Relaxed crystal structures

CoRu7 (P-6m2), no spin, relaxed in r2SCAN:
{"group": "P-6m2", "cell": {"a": 5.358, "c": 4.218}, "sites": [["Co", "1a", 0, 0, 0], ["Ru", "1d", "1/3", "2/3", 0.5], ["Ru", "3j", 0.5005, 0.4995, 0], ["Ru", "3k", 0.838, 0.162, 0.5]]}

Ru7Rh (P-6m2), relaxed in r2SCAN:
{"group": "P-6m2", "cell": {"a": 5.409, "c": 4.265}, "sites": [["Rh", "1a", 0, 0, 0], ["Ru", "1d", "1/3", "2/3", 0.5], ["Ru", "3j", 0.5006, 0.4994, 0], ["Ru", "3k", 0.8331, 0.1669, 0.5]]}
